Relaxed crystal structures

SrB2S4 (R-3), relaxed in r2SCAN:
{"group": "R-3", "cell": {"a": 8.687, "c": 21.798}, "sites": [["Sr", "3a", 0, 0, 0], ["Sr", "6c", 0, 0, 0.1934], ["B", "18f", 0.3002, 0.4509, 0.0851], ["S", "18f", 0.2801, 0.2364, 0.0928], ["S", "18f", 0.5286, 0.6315, 0.0812]]}

MgGa2S4 (I-4), relaxed in r2SCAN:
{"group": "I-4", "cell": {"a": 5.519, "c": 10.217}, "sites": [["Mg", "2a", 0, 0, 0], ["Ga", "2b", 0, 0, 0.5], ["Ga", "2c", 0, 0.5, 0.25], ["S", "8g", 0.2609, 0.2656, 0.1318]]}

BeGa2S4 (I-4), relaxed in r2SCAN:
{"group": "I-4", "cell": {"a": 5.098, "c": 10.334}, "sites": [["Be", "2a", 0, 0, 0], ["Ga", "2b", 0, 0, 0.5], ["Ga", "2c", 0, 0.5, 0.25], ["S", "8g", 0.2452, 0.2278, 0.1236]]}

CaGa2S4 (I-4), relaxed in r2SCAN:
{"group": "I-4", "cell": {"a": 6.315, "c": 8.162}, "sites": [["Ca", "2a", 0, 0, 0], ["Ga", "2b", 0, 0, 0.5], ["Ga", "2c", 0, 0.5, 0.25], ["S", "8g", 0.2718, 0.3005, 0.1497]]}

SrGa2S4 (I-4), relaxed in r2SCAN:
{"group": "I-4", "cell": {"a": 6.535, "c": 8.019}, "sites": [["Sr", "2a", 0, 0, 0], ["Ga", "2b", 0, 0, 0.5], ["Ga", "2c", 0, 0.5, 0.25], ["S", "8g", 0.2754, 0.3158, 0.1558]]}

Ca2SiS4 (Pnma), relaxed in PBEsol:
{"group": "Pnma", "cell": {"a": 13.451, "b": 8.14, "c": 6.165}, "sites": [["Ca", "4a", 0, 0, 0], ["Ca", "4c", 0.2732, 0.25, 0.9814], ["Si", "4c", 0.0938, 0.25, 0.4055], ["S", "4c", 0.0925, 0.25, 0.7489], ["S", "4c", 0.4459, 0.25, 0.2239], ["S", "8d", 0.1685, 0.0429, 0.2666]]}

ZnAl2S4 (I-4), relaxed in r2SCAN:
{"group": "I-4", "cell": {"a": 5.31, "c": 10.357}, "sites": [["Zn", "2a", 0, 0, 0], ["Al", "2b", 0, 0, 0.5], ["Al", "2c", 0, 0.5, 0.25], ["S", "8g", 0.2567, 0.2566, 0.129]]}

ZnAl2S4 (I-4), relaxed in PBEsol:
{"group": "I-4", "cell": {"a": 5.261, "c": 10.298}, "sites": [["Zn", "2a", 0, 0, 0], ["Al", "2b", 0, 0, 0.5], ["Al", "2c", 0, 0.5, 0.25], ["S", "8g", 0.2607, 0.2499, 0.1309]]}
